Relaxed surfaces of Zr9O2N4 (P-3c1)

Miller indices refer to the conventional cell with roughly a = 5.7 Å, c = 15.7 Å. A slab's termination, or an adsorbate's site, needn't be the most stable one. Unless it was free, the lattice is the bulk crystal's, which may come from another functional.

A (11-23) slab (40 N, 20 O and 90 Zr atoms), relaxed in r2SCAN:
150
Lattice="9.7836 0 0 4.8918 17.8175 0 0 0 27.3731" pbc="T T F"
O 9.773 4.575 7.775
N 6.46 16.43 7.954
N 8.093 10.427 8.131
Zr 9.734 2.671 8.529
N 11.418 12.787 8.526
O 4.872 0.931 8.572
N 8.127 1.062 8.612
N 3.273 6.827 8.557
N 6.51 6.934 8.629
Zr 4.839 8.362 8.637
Zr 8.141 8.461 8.56
O 4.884 12.964 8.574
Zr 6.522 14.523 8.587
Zr 6.517 2.437 8.675
Zr 3.244 2.542 8.701
Zr 11.533 8.461 8.683
Zr 12.95 14.33 8.67
Zr 9.859 14.414 8.663
Zr 4.881 5.339 8.943
Zr 8.165 5.353 8.913
Zr 9.853 11.284 8.938
Zr 6.453 11.35 8.899
Zr 4.843 17.325 8.889
Zr 1.644 5.301 8.951
Zr 3.214 11.234 8.952
Zr 8.144 17.179 8.972
Zr 11.409 17.182 8.962
N 1.62 3.195 9.907
O 9.799 9.15 9.943
N 8.158 15.089 9.895
O 4.884 3.296 9.97
N 3.274 9.25 9.998
N 11.4 15.196 9.994
Zr 1.628 1.209 10.98
Zr 4.899 1.171 11.023
Zr 8.13 1.205 11.004
Zr 3.267 7.115 11.014
Zr 6.589 7.136 11.007
Zr 9.766 7.1 11.005
Zr 4.911 13.082 11.035
Zr 8.107 13.102 11.001
Zr 11.454 13.078 11.017
N 8.146 5.477 11.139
N 6.559 11.404 11.091
O 4.896 17.368 11.119
N 1.625 5.602 11.227
O 9.745 11.515 11.174
N 8.12 17.489 11.232
Zr 6.547 3.931 11.442
Zr 3.211 3.956 11.419
Zr 9.824 3.966 11.379
Zr 4.911 9.894 11.374
Zr 8.173 9.85 11.447
Zr 11.407 9.873 11.425
Zr 6.572 15.802 11.448
Zr 9.737 15.834 11.392
Zr 13.04 15.803 11.432
N 6.533 1.822 12.405
O 4.911 7.793 12.422
N 13.053 13.716 12.413
O 9.781 1.948 12.471
N 8.171 7.922 12.501
N 6.531 13.848 12.491
Zr 8.15 5.811 13.414
Zr 6.539 11.771 13.404
Zr 4.885 17.679 13.449
Zr 1.683 5.781 13.488
Zr 4.854 5.775 13.521
Zr 9.827 11.723 13.51
Zr 12.999 11.741 13.501
Zr 8.157 17.681 13.477
Zr 11.4 17.679 13.491
N 3.27 4.143 13.669
N 6.514 4.273 13.704
N 11.432 10.068 13.659
O 4.888 10.193 13.694
O 9.787 16.041 13.679
N 13.027 16.165 13.714
Zr 4.93 2.641 13.853
Zr 8.101 2.635 13.885
Zr 3.276 8.555 13.882
Zr 6.519 8.552 13.896
Zr 9.791 8.555 13.925
Zr 4.849 14.511 13.863
Zr 11.46 14.492 13.872
Zr 1.633 2.605 13.959
Zr 8.136 14.462 13.969
N 1.612 0.494 14.872
O 9.786 6.468 14.902
N 8.144 12.385 14.882
O 4.872 0.623 14.952
N 3.251 6.594 14.968
N 11.406 12.517 14.96
Zr 3.237 4.485 15.931
Zr 8.103 10.431 15.925
Zr 11.419 10.43 15.941
Zr 6.502 16.383 15.926
Zr 13.052 16.36 15.949
Zr 9.743 4.45 15.994
Zr 6.573 4.46 15.954
Zr 4.938 10.4 15.982
Zr 9.764 16.34 15.999
N 8.158 2.814 16.146
N 6.555 8.745 16.141
N 1.637 2.939 16.234
O 4.931 14.718 16.199
Zr 4.884 7.245 16.35
O 9.779 8.866 16.254
Zr 9.764 13.152 16.338
N 8.116 14.829 16.283
Zr 3.195 1.28 16.366
Zr 6.517 1.301 16.359
Zr 9.801 1.316 16.368
Zr 8.156 7.207 16.394
Zr 11.437 7.211 16.369
Zr 6.569 13.132 16.372
Zr 13.005 13.155 16.356
O 4.9 5.12 17.404
N 3.276 11.038 17.379
N 11.402 16.983 17.375
O 4.877 17.083 17.43
N 8.163 5.221 17.466
N 6.518 11.145 17.478
Zr 4.902 3.077 18.43
Zr 8.14 3.115 18.423
Zr 3.266 9.052 18.411
Zr 6.531 9.055 18.401
Zr 4.823 14.95 18.435
Zr 11.462 14.999 18.421
Zr 1.619 3.063 18.46
Zr 9.832 8.909 18.484
Zr 8.223 14.883 18.474
Zr 4.944 0.054 18.737
N 3.273 1.482 18.744
Zr 6.539 5.874 18.672
Zr 3.266 5.979 18.698
Zr 4.817 11.82 18.71
Zr 11.509 11.903 18.703
Zr 12.926 17.772 18.69
N 6.511 1.589 18.816
Zr 9.833 5.745 18.844
N 11.44 7.354 18.761
O 4.912 7.485 18.802
Zr 8.154 11.711 18.786
O 9.791 13.269 18.799
N 13.041 13.446 18.847
Zr 6.535 17.773 18.813
N 6.583 15.806 19.242
N 8.216 9.804 19.419
O 9.794 3.841 19.598

A (01-14) slab (32 N, 16 O and 72 Zr atoms), relaxed in r2SCAN:
120
Lattice="5.6486 0 0 0 25.0709 0 0 0 27.2331" pbc="T T F"
Zr 1.716 3.053 7.715
Zr 3.825 7.292 7.729
Zr 3.901 15.647 7.712
N 5.617 2.216 8.524
Zr 0.789 8.802 8.546
N 0.019 14.836 8.523
O 5.559 6.459 8.562
Zr 0.838 17.017 8.625
O 5.573 19.029 8.634
Zr 4.842 21.134 8.645
N 0.215 23.058 8.643
Zr 0.912 0.134 8.711
Zr 4.745 4.347 8.674
N 5.51 10.71 8.663
Zr 4.735 12.754 8.703
N 2.795 3.614 9.44
N 2.758 7.847 9.385
N 2.819 16.208 9.416
N 2.894 20.392 9.361
Zr 1.881 5.72 9.509
Zr 3.681 9.914 9.518
O 2.846 12.04 9.484
Zr 1.912 14.127 9.546
Zr 3.726 18.331 9.531
O 2.816 24.519 9.503
Zr 3.716 1.513 9.555
Zr 2.005 22.394 9.62
Zr 0.947 11.193 10.537
Zr 1.035 19.567 10.537
Zr 4.747 23.669 10.517
Zr 0.999 2.778 10.612
Zr 4.628 7.014 10.601
Zr 4.641 15.37 10.597
Zr 3.724 4.059 11.529
Zr 1.856 8.217 11.493
Zr 1.909 16.622 11.51
Zr 3.826 20.769 11.542
N 2.865 1.922 11.641
N 2.783 6.132 11.605
O 2.813 10.335 11.62
Zr 3.782 12.461 11.588
N 2.784 14.495 11.628
N 2.845 18.694 11.616
Zr 1.869 24.96 11.6
O 2.861 22.865 11.652
N 5.639 7.496 12.531
N 0.004 11.668 12.523
O 0.002 15.856 12.548
N 0.021 20.023 12.515
N 0.001 24.187 12.528
Zr 4.728 1.155 12.615
O 5.635 3.284 12.561
Zr 0.917 5.398 12.611
Zr 4.726 9.563 12.633
Zr 0.919 13.725 12.599
Zr 4.717 17.95 12.603
Zr 0.932 22.092 12.636
Zr 1.897 2.437 13.622
Zr 3.807 6.619 13.595
Zr 1.841 10.816 13.638
Zr 3.751 14.998 13.611
Zr 1.83 19.159 13.577
Zr 3.818 23.347 13.656
Zr 4.73 3.71 14.634
Zr 0.922 7.872 14.6
Zr 4.732 12.037 14.622
Zr 0.921 16.28 14.619
Zr 4.717 20.413 14.597
Zr 0.931 24.556 14.63
O 5.647 1.579 14.685
N 5.645 5.767 14.71
N 0.009 9.939 14.702
O 0.014 14.151 14.672
N 5.647 18.319 14.705
N 5.628 22.483 14.718
N 2.865 2.94 15.605
Zr 1.866 4.974 15.645
O 2.836 7.1 15.613
N 2.865 11.303 15.628
N 2.784 15.513 15.592
Zr 3.779 17.546 15.633
O 2.788 19.641 15.581
N 2.804 23.812 15.617
Zr 3.739 0.813 15.724
Zr 3.792 9.218 15.74
Zr 1.925 13.376 15.704
Zr 1.823 21.737 15.691
Zr 1.007 2.065 16.636
Zr 1.02 10.421 16.632
Zr 4.65 14.657 16.621
Zr 4.701 6.242 16.697
Zr 0.901 18.836 16.717
Zr 4.613 22.939 16.697
Zr 3.644 20.112 17.613
Zr 3.737 3.308 17.687
O 2.803 5.395 17.749
Zr 1.968 7.521 17.715
Zr 3.768 11.715 17.724
Zr 1.932 15.922 17.678
O 2.833 17.987 17.73
Zr 1.923 24.175 17.702
N 2.829 1.227 17.817
N 2.891 9.588 17.848
N 2.854 13.821 17.793
N 2.754 22.114 17.872
Zr 0.913 4.681 18.53
Zr 4.736 17.301 18.522
Zr 4.811 0.418 18.608
N 0.139 6.725 18.57
Zr 0.904 13.088 18.559
N 5.434 19.448 18.59
Zr 0.807 21.372 18.589
O 0.076 23.477 18.599
N 5.63 2.599 18.711
Zr 4.859 8.633 18.687
O 0.09 10.976 18.671
N 0.032 15.219 18.709
Zr 1.747 1.788 19.521
Zr 1.824 10.143 19.504
Zr 3.933 14.382 19.518

A (10-10) slab (24 N, 12 O and 54 Zr atoms), relaxed in r2SCAN with the first 30 atoms held:
90
Lattice="5.6486 0 0 0 15.6739 0 0 0 28.0862" pbc="T T F"
O 0 2.56 12.429
Zr 1.878 3.918 12.429
O 0 5.277 12.429
Zr 3.727 6.54 12.392
O 0 10.397 12.429
Zr 3.77 11.755 12.429
O 0 13.114 12.429
Zr 1.922 14.377 12.392
Zr 3.727 1.297 12.466
Zr 1.922 9.134 12.466
Zr 0.993 1.297 14.075
N 2.824 2.7 14.06
Zr 4.71 3.918 14.056
Zr 0.929 6.54 14.112
N 2.824 7.765 14.06
Zr 4.655 9.134 14.075
N 2.824 10.537 14.06
Zr 0.939 11.755 14.056
Zr 4.72 14.377 14.112
N 2.824 15.602 14.06
Zr 3.753 1.297 15.638
Zr 1.896 9.134 15.638
N 0 0.072 15.69
Zr 1.885 3.918 15.694
N 0 5.137 15.69
Zr 3.817 6.54 15.675
N 0 7.909 15.69
Zr 3.763 11.755 15.694
N 0 12.974 15.69
Zr 1.831 14.377 15.675
O 2.766 2.541 7.639
O 2.882 10.378 7.639
Zr 1.025 1.406 7.702
Zr 4.441 3.859 7.659
O 2.838 5.312 7.659
Zr 1.096 6.477 7.662
Zr 4.624 9.243 7.702
Zr 1.208 11.696 7.659
O 2.811 13.149 7.659
Zr 4.552 14.314 7.662
N 5.587 2.704 9.104
N 0.011 7.746 9.065
N 0.062 10.541 9.104
N 5.638 15.583 9.065
Zr 3.751 1.252 9.182
Zr 1.849 3.96 9.189
Zr 3.767 6.555 9.23
Zr 1.898 9.089 9.182
Zr 3.8 11.797 9.189
Zr 1.881 14.392 9.23
N 2.802 0.084 10.817
Zr 0.9 1.307 10.755
Zr 4.701 3.911 10.793
N 2.819 5.149 10.828
Zr 0.996 6.553 10.784
N 2.847 7.921 10.817
Zr 4.748 9.144 10.755
Zr 0.947 11.748 10.793
N 2.829 12.986 10.828
Zr 4.652 14.39 10.784
Zr 0.867 1.29 17.334
O 2.806 2.558 17.298
Zr 4.705 3.908 17.336
O 2.825 5.256 17.304
Zr 0.912 6.549 17.285
Zr 4.781 9.127 17.334
O 2.843 10.395 17.298
Zr 0.944 11.745 17.336
O 2.824 13.093 17.304
Zr 4.737 14.386 17.285
Zr 3.779 1.369 18.943
Zr 1.841 3.887 18.882
Zr 1.87 9.206 18.943
Zr 3.807 11.724 18.882
Zr 3.878 6.448 19.002
N 0.064 7.766 19.039
Zr 1.77 14.285 19.002
N 5.585 15.603 19.039
N 5.634 2.73 19.081
N 0.015 10.567 19.081
N 2.774 0.096 20.374
Zr 1.026 1.199 20.426
N 2.875 7.933 20.374
Zr 4.623 9.036 20.426
Zr 4.447 3.952 20.531
N 2.657 5.013 20.47
Zr 1.202 11.789 20.531
N 2.992 12.85 20.47
Zr 1.309 6.612 20.567
Zr 4.339 14.449 20.567

A (11-22) slab (32 N, 16 O and 72 Zr atoms), relaxed in r2SCAN:
120
Lattice="9.7836 0 0 0 16.6607 0 0 0 26.4546" pbc="T T F"
N 3.221 9.817 8.09
Zr 8.011 13.682 8.115
Zr 1.626 13.842 8.113
Zr 4.977 13.784 8.134
N 6.543 12.164 8.194
O 9.729 12.352 8.239
O 4.877 3.971 8.642
Zr 3.246 7.941 8.838
Zr 4.979 10.726 8.806
Zr 8.151 10.695 8.838
Zr 1.592 10.856 8.762
Zr 9.74 7.85 8.94
Zr 6.648 7.945 8.98
N 8.162 6.321 9.089
N 1.622 6.429 9.134
N 3.293 14.657 9.134
N 6.505 14.809 9.194
Zr 4.862 2.209 9.684
Zr 3.271 4.909 9.663
Zr 6.531 4.871 9.706
Zr 9.772 4.915 9.7
Zr 1.634 2.014 9.886
Zr 8.132 2.091 9.889
O 9.741 0.55 10.059
N 3.269 0.701 10.101
O 4.906 8.82 10.12
N 8.172 8.92 10.181
Zr 1.698 15.66 10.478
Zr 4.842 15.713 10.465
Zr 6.56 12.838 10.611
Zr 0.05 12.874 10.608
Zr 3.211 12.866 10.58
Zr 8.124 15.639 10.614
N 6.512 2.936 10.966
O 9.762 3.068 11.024
N 1.661 11.214 10.951
O 4.872 11.342 10.99
Zr 0.024 9.773 11.442
Zr 1.691 6.99 11.464
Zr 4.865 6.953 11.467
Zr 8.165 6.967 11.473
Zr 3.281 9.751 11.499
Zr 6.526 9.763 11.493
N 3.25 5.376 11.853
N 6.509 5.512 11.912
N 8.169 13.734 11.852
N 1.633 13.875 11.923
Zr 6.501 1.134 12.345
Zr 4.917 3.915 12.294
Zr 8.092 3.922 12.348
Zr 3.247 1.146 12.358
Zr 9.77 1.121 12.367
Zr 1.645 3.899 12.393
O 4.895 16.194 12.726
O 0.022 7.869 12.768
N 3.274 7.998 12.796
N 8.111 16.325 12.781
Zr 1.663 11.927 13.195
Zr 6.541 14.682 13.19
Zr 9.748 14.73 13.172
Zr 4.928 11.889 13.282
Zr 8.134 11.937 13.265
Zr 3.229 14.692 13.259
N 1.617 1.96 13.659
O 4.869 2.089 13.687
N 6.565 10.294 13.673
O 9.78 10.425 13.729
Zr 6.583 6.036 14.107
Zr 3.246 6.059 14.061
Zr 1.645 8.812 14.097
Zr 4.905 8.837 14.088
Zr 8.175 8.824 14.11
Zr 9.758 6.043 14.161
N 8.166 4.446 14.543
N 3.259 12.743 14.532
N 1.641 4.582 14.601
N 6.507 12.885 14.603
Zr 1.611 0.207 14.955
Zr 4.868 0.185 15.013
Zr 8.149 0.194 14.962
Zr 0.027 3.005 14.988
Zr 3.201 2.968 14.99
Zr 6.511 2.991 14.982
O 4.914 6.89 15.431
N 8.164 7.022 15.488
O 0.02 15.276 15.465
N 3.231 15.404 15.504
Zr 6.552 10.98 15.841
Zr 4.841 13.745 15.846
Zr 8.115 13.78 15.844
Zr 1.681 13.752 15.874
Zr 0.05 10.906 15.99
Zr 3.194 10.959 15.977
N 6.503 1.038 16.274
O 9.769 1.138 16.334
N 1.623 9.257 16.353
O 4.935 9.408 16.396
Zr 3.258 7.944 16.568
Zr 6.544 7.867 16.565
Zr 8.144 5.087 16.749
Zr 1.621 5.049 16.791
Zr 4.904 5.043 16.755
Zr 0.03 7.748 16.771
N 3.27 3.528 17.32
N 8.17 11.809 17.26
N 1.599 11.961 17.321
N 6.514 3.637 17.365
Zr 8.027 2.013 17.474
Zr 4.935 2.108 17.515
Zr 1.646 2.017 17.617
Zr 6.524 15.924 17.617
Zr 9.697 15.892 17.648
Zr 3.3 15.762 17.693
O 0.015 5.987 17.813
O 4.946 14.267 18.215
Zr 3.266 12.777 18.341
Zr 9.698 12.835 18.321
Zr 6.664 12.936 18.339
N 8.132 14.455 18.261
N 1.671 0.141 18.365

A (11-23) slab (40 N, 20 O and 90 Zr atoms), relaxed in r2SCAN:
150
Lattice="9.7836 0 0 4.8918 17.8175 0 0 0 27.4908" pbc="T T F"
O 9.751 1.884 7.848
N 13.168 13.504 7.931
N 8.094 7.76 8.143
N 3.27 4.14 8.617
Zr 8.131 5.795 8.621
N 11.382 10.072 8.567
O 4.879 10.254 8.61
Zr 12.949 11.622 8.625
O 9.78 16.055 8.599
Zr 14.667 17.807 8.595
N 6.512 4.255 8.689
Zr 4.837 5.673 8.699
Zr 9.804 11.718 8.721
Zr 6.523 11.814 8.708
N 13.062 16.287 8.738
Zr 11.404 17.555 8.747
Zr 1.744 5.768 8.754
Zr 8.14 17.651 8.761
Zr 11.502 14.444 8.914
Zr 4.809 14.591 8.906
Zr 1.653 2.614 9.017
Zr 4.885 2.655 9.008
Zr 8.164 2.689 8.985
Zr 3.22 8.537 9.018
Zr 9.855 8.573 9.002
Zr 6.478 8.68 8.973
Zr 8.25 14.478 9.062
N 1.629 0.498 9.967
O 4.885 0.609 10.027
O 9.785 6.467 10.005
N 8.173 12.391 9.968
N 11.43 12.493 10.028
N 3.274 6.563 10.064
Zr 11.459 10.395 11.048
Zr 3.268 4.427 11.076
Zr 9.766 4.42 11.069
Zr 6.588 4.453 11.074
Zr 4.94 10.397 11.086
Zr 8.111 10.41 11.067
Zr 6.517 16.332 11.059
Zr 9.797 16.296 11.076
Zr 13.016 16.335 11.063
N 8.147 2.796 11.2
N 6.556 8.715 11.164
O 9.758 8.832 11.235
O 4.908 14.7 11.182
N 1.627 2.912 11.287
N 8.125 14.794 11.28
Zr 9.827 1.276 11.442
Zr 4.911 7.208 11.439
Zr 6.561 13.133 11.426
Zr 9.766 13.151 11.439
Zr 6.549 1.247 11.501
Zr 3.209 1.259 11.48
Zr 8.178 7.167 11.525
Zr 11.408 7.184 11.5
Zr 13.038 13.119 11.53
O 4.913 5.112 12.485
N 3.269 11.036 12.457
N 11.422 16.954 12.468
O 4.885 17.079 12.531
N 8.167 5.235 12.563
N 6.534 11.16 12.558
Zr 1.68 3.094 13.547
Zr 8.146 3.13 13.477
Zr 6.55 9.078 13.477
Zr 4.882 14.99 13.507
Zr 8.161 14.996 13.521
Zr 4.849 3.09 13.579
Zr 9.818 9.037 13.579
Zr 3.227 9.069 13.553
Zr 11.393 14.993 13.55
N 3.27 1.453 13.727
N 11.434 7.385 13.716
O 9.78 13.342 13.732
N 6.514 1.59 13.764
O 4.895 7.519 13.759
N 13.025 13.476 13.775
Zr 3.282 5.868 13.94
Zr 4.858 11.824 13.912
Zr 11.449 11.792 13.938
Zr 9.827 17.771 13.912
Zr 12.995 17.768 13.944
Zr 6.514 5.865 13.97
Zr 9.793 5.872 13.984
Zr 8.125 11.783 14.014
Zr 6.53 17.732 14.014
N 8.141 9.701 14.933
N 6.508 15.626 14.928
O 9.791 3.782 14.96
N 3.253 3.907 15.022
N 11.406 9.826 15.034
O 9.763 15.75 15.006
Zr 3.234 1.797 15.99
Zr 6.574 1.785 16.011
Zr 9.74 1.767 16.049
Zr 11.421 7.742 15.961
Zr 6.498 13.694 15.966
Zr 13.052 13.677 15.991
Zr 4.909 7.71 16.052
Zr 8.114 7.728 16.065
Zr 9.764 13.653 16.052
N 8.157 0.131 16.204
N 6.551 6.067 16.21
N 1.636 0.247 16.29
O 9.768 6.161 16.309
O 4.917 12.03 16.256
N 8.119 12.146 16.326
Zr 1.659 4.526 16.428
Zr 8.158 4.529 16.432
Zr 4.878 4.566 16.415
Zr 3.217 10.467 16.443
Zr 6.564 10.451 16.424
Zr 9.735 10.465 16.404
Zr 4.91 16.442 16.422
Zr 8.087 16.408 16.417
Zr 11.408 16.434 16.415
N 11.401 14.298 17.427
O 4.899 2.435 17.464
N 8.154 2.546 17.524
N 3.245 8.368 17.463
N 6.503 8.47 17.523
O 4.89 14.394 17.486
Zr 6.425 6.383 18.429
Zr 1.619 0.355 18.506
Zr 4.899 0.389 18.482
Zr 8.13 0.43 18.474
Zr 8.198 12.181 18.517
Zr 4.821 12.288 18.489
Zr 11.455 12.324 18.473
Zr 9.866 6.27 18.585
Zr 3.173 6.417 18.577
Zr 6.535 3.21 18.73
Zr 3.271 3.306 18.744
Zr 12.932 15.093 18.737
N 1.614 4.574 18.753
Zr 8.152 9.047 18.783
Zr 4.872 9.144 18.769
Zr 9.838 15.188 18.791
N 8.164 16.606 18.802
Zr 9.792 3.054 18.896
O 4.895 4.806 18.892
Zr 11.51 9.239 18.866
O 9.797 10.607 18.88
N 3.294 10.79 18.923
Zr 6.545 15.066 18.87
N 11.405 16.722 18.874
N 6.582 13.101 19.348
O 9.817 1.16 19.643
N 11.291 7.358 19.56

A (01-14) slab (32 N, 16 O and 72 Zr atoms), relaxed in r2SCAN with the first 42 atoms held:
120
Lattice="5.6486 0 0 0 25.0709 0 0 0 26.2604" pbc="T T F"
N 0 11.678 11.54
N 0 24.213 11.54
Zr 4.71 1.18 11.611
O 0 3.299 11.567
Zr 0.929 5.402 11.634
N 0 7.49 11.552
Zr 4.746 9.558 11.638
Zr 0.939 13.716 11.611
O 0 15.834 11.567
Zr 4.72 17.937 11.634
N 0 20.025 11.552
Zr 0.903 22.093 11.638
Zr 1.878 2.45 12.627
Zr 3.817 6.622 12.611
Zr 1.831 10.813 12.644
Zr 3.77 14.985 12.627
Zr 1.831 19.158 12.611
Zr 3.817 23.348 12.644
Zr 4.71 3.719 13.644
Zr 0.903 7.877 13.617
Zr 4.72 12.033 13.621
Zr 0.939 16.255 13.644
Zr 4.746 20.413 13.617
Zr 0.929 24.568 13.621
O 0 1.601 13.688
N 0 5.757 13.715
N 0 9.945 13.703
O 0 14.136 13.688
N 0 18.293 13.715
N 0 22.481 13.703
N 2.824 2.96 14.598
O 2.824 7.117 14.626
N 2.824 11.308 14.61
N 2.824 15.496 14.598
O 2.824 19.652 14.626
N 2.824 23.843 14.61
Zr 3.727 0.84 14.697
Zr 1.885 4.998 14.669
Zr 3.753 9.22 14.692
Zr 1.922 13.376 14.697
Zr 3.763 17.534 14.669
Zr 1.896 21.755 14.692
N 5.451 2.179 7.642
O 0.175 6.34 7.614
N 0.198 14.714 7.642
O 5.473 18.875 7.614
Zr 0.808 0.24 7.705
Zr 4.788 4.298 7.694
Zr 0.853 8.568 7.668
N 5.504 10.505 7.655
Zr 4.841 12.775 7.705
Zr 0.86 16.833 7.694
Zr 4.796 21.104 7.668
N 0.144 23.04 7.655
N 2.897 3.67 8.438
N 2.799 7.832 8.39
N 2.751 16.206 8.438
N 2.85 20.367 8.39
O 2.887 11.982 8.467
O 2.761 24.517 8.467
Zr 3.671 1.559 8.628
Zr 1.97 5.772 8.623
Zr 3.708 9.9 8.603
Zr 1.978 14.094 8.628
Zr 3.679 18.307 8.623
Zr 1.94 22.436 8.603
Zr 1.02 2.817 9.497
Zr 4.66 7.002 9.541
Zr 0.94 11.156 9.515
Zr 4.629 15.352 9.497
Zr 0.988 19.538 9.541
Zr 4.709 23.691 9.515
Zr 3.777 4.075 10.576
N 2.831 6.143 10.647
Zr 1.855 8.231 10.556
O 2.812 10.341 10.645
Zr 3.804 12.444 10.572
Zr 1.872 16.61 10.576
N 2.818 18.678 10.647
Zr 3.794 20.766 10.556
O 2.836 22.876 10.645
Zr 1.845 24.98 10.572
N 2.818 1.97 10.677
N 2.831 14.505 10.677
Zr 1.014 2.064 15.64
Zr 4.676 6.225 15.631
Zr 1.002 10.422 15.632
Zr 4.635 14.6 15.64
Zr 0.972 18.76 15.631
Zr 4.646 22.957 15.632
Zr 3.747 3.321 16.738
Zr 3.718 11.692 16.73
Zr 1.902 15.856 16.738
Zr 1.931 24.228 16.73
N 2.833 1.223 16.802
O 2.797 5.4 16.768
Zr 1.873 7.522 16.778
N 2.83 9.559 16.781
N 2.816 13.758 16.802
O 2.852 17.935 16.768
Zr 3.776 20.057 16.778
N 2.818 22.094 16.781
Zr 4.791 0.479 17.562
Zr 0.823 4.628 17.584
Zr 4.777 8.819 17.6
Zr 0.857 13.014 17.562
Zr 4.825 17.163 17.584
Zr 0.871 21.354 17.6
N 0.006 2.546 17.721
O 0.057 10.904 17.698
N 5.643 15.082 17.721
O 5.591 23.44 17.698
N 0.001 6.739 17.755
N 5.647 19.275 17.755
Zr 1.782 1.785 18.542
Zr 3.889 6.002 18.532
Zr 1.856 10.105 18.53
Zr 3.867 14.32 18.542
Zr 1.76 18.538 18.532
Zr 3.793 22.64 18.53

A (10-14) slab (32 N, 16 O and 72 Zr atoms), relaxed in r2SCAN:
120
Lattice="5.6486 0 0 0 25.0709 0 0 0 26.295" pbc="T T F"
O 5.467 6.547 7.516
O 0.182 19.082 7.516
Zr 0.929 0.555 7.663
N 0.213 2.522 7.709
Zr 4.804 4.417 7.698
Zr 1.017 8.438 7.713
Zr 4.72 13.09 7.663
N 5.436 15.058 7.709
Zr 0.844 16.952 7.698
Zr 4.631 20.974 7.713
N 2.818 9.317 8.376
N 2.831 21.853 8.376
N 2.911 5.265 8.572
Zr 3.718 7.247 8.61
Zr 1.88 11.358 8.636
N 2.737 17.801 8.572
Zr 1.931 19.782 8.61
Zr 3.769 23.893 8.636
Zr 1.961 3.281 8.718
Zr 3.687 15.817 8.718
Zr 4.626 10.221 9.442
N 0.023 12.33 9.368
Zr 1.022 22.757 9.442
N 5.625 24.865 9.368
Zr 0.955 6.016 9.547
Zr 4.694 18.551 9.547
Zr 4.754 1.893 9.643
O 5.641 8.165 9.6
Zr 0.895 14.428 9.643
O 0.007 20.7 9.6
Zr 1.867 0.598 10.552
O 2.865 2.655 10.62
Zr 1.923 8.943 10.615
N 2.798 11.071 10.585
Zr 3.782 13.133 10.552
O 2.783 15.19 10.62
Zr 3.725 21.479 10.615
N 2.85 23.606 10.585
Zr 3.826 4.772 10.66
Zr 1.822 17.307 10.66
Zr 0.883 11.901 11.519
Zr 4.766 24.437 11.519
N 0.034 5.566 11.578
N 5.614 18.102 11.578
N 0.046 1.473 11.677
Zr 0.976 3.539 11.652
Zr 4.743 7.666 11.652
N 5.603 14.009 11.677
Zr 4.673 16.075 11.652
Zr 0.906 20.201 11.652
Zr 3.791 2.249 12.648
N 2.836 8.477 12.564
Zr 3.695 10.587 12.596
Zr 1.858 14.784 12.648
N 2.813 21.013 12.564
Zr 1.953 23.122 12.596
O 2.85 4.381 12.73
Zr 1.848 6.442 12.66
O 2.799 16.916 12.73
Zr 3.8 18.978 12.66
Zr 0.967 0.996 13.646
Zr 0.976 9.338 13.635
O 5.623 11.399 13.565
Zr 4.682 13.532 13.646
Zr 4.672 21.873 13.635
O 0.026 23.935 13.565
Zr 4.778 5.193 13.699
N 5.637 7.303 13.731
Zr 0.871 17.729 13.699
N 0.012 19.839 13.731
N 2.87 1.772 14.618
Zr 3.73 8.115 14.643
Zr 1.849 12.241 14.643
N 2.778 14.307 14.618
Zr 1.919 20.65 14.643
Zr 3.8 24.777 14.643
N 2.79 10.214 14.717
N 2.858 22.75 14.717
Zr 1.942 3.879 14.776
Zr 3.707 16.414 14.776
Zr 4.647 11.008 15.635
Zr 1.002 23.544 15.635
O 0.041 0.59 15.675
Zr 4.691 2.647 15.743
N 0.026 4.709 15.71
Zr 0.901 6.837 15.68
O 5.607 13.125 15.675
Zr 0.957 15.183 15.743
N 5.622 17.245 15.71
Zr 4.748 19.372 15.68
Zr 1.929 1.352 16.652
O 2.832 7.616 16.695
Zr 1.869 9.765 16.748
Zr 3.719 13.887 16.652
O 2.817 20.151 16.695
Zr 3.779 22.3 16.748
N 2.801 3.451 16.926
Zr 3.847 5.559 16.853
N 2.848 15.986 16.926
Zr 1.802 18.094 16.853
Zr 0.863 12.499 17.577
Zr 4.785 25.035 17.577
Zr 0.944 4.423 17.659
Zr 4.755 8.533 17.685
N 5.562 10.515 17.723
Zr 4.704 16.958 17.659
Zr 0.893 21.069 17.685
N 0.087 23.05 17.723
N 0.006 6.463 17.919
N 5.642 18.998 17.919
N 3.037 0.722 18.586
Zr 3.753 2.69 18.632
Zr 1.807 7.342 18.582
Zr 3.669 11.363 18.597
N 2.612 13.258 18.586
Zr 1.896 15.225 18.632
Zr 3.842 19.878 18.582
Zr 1.98 23.899 18.597
O 3.006 9.234 18.779
O 2.642 21.769 18.779
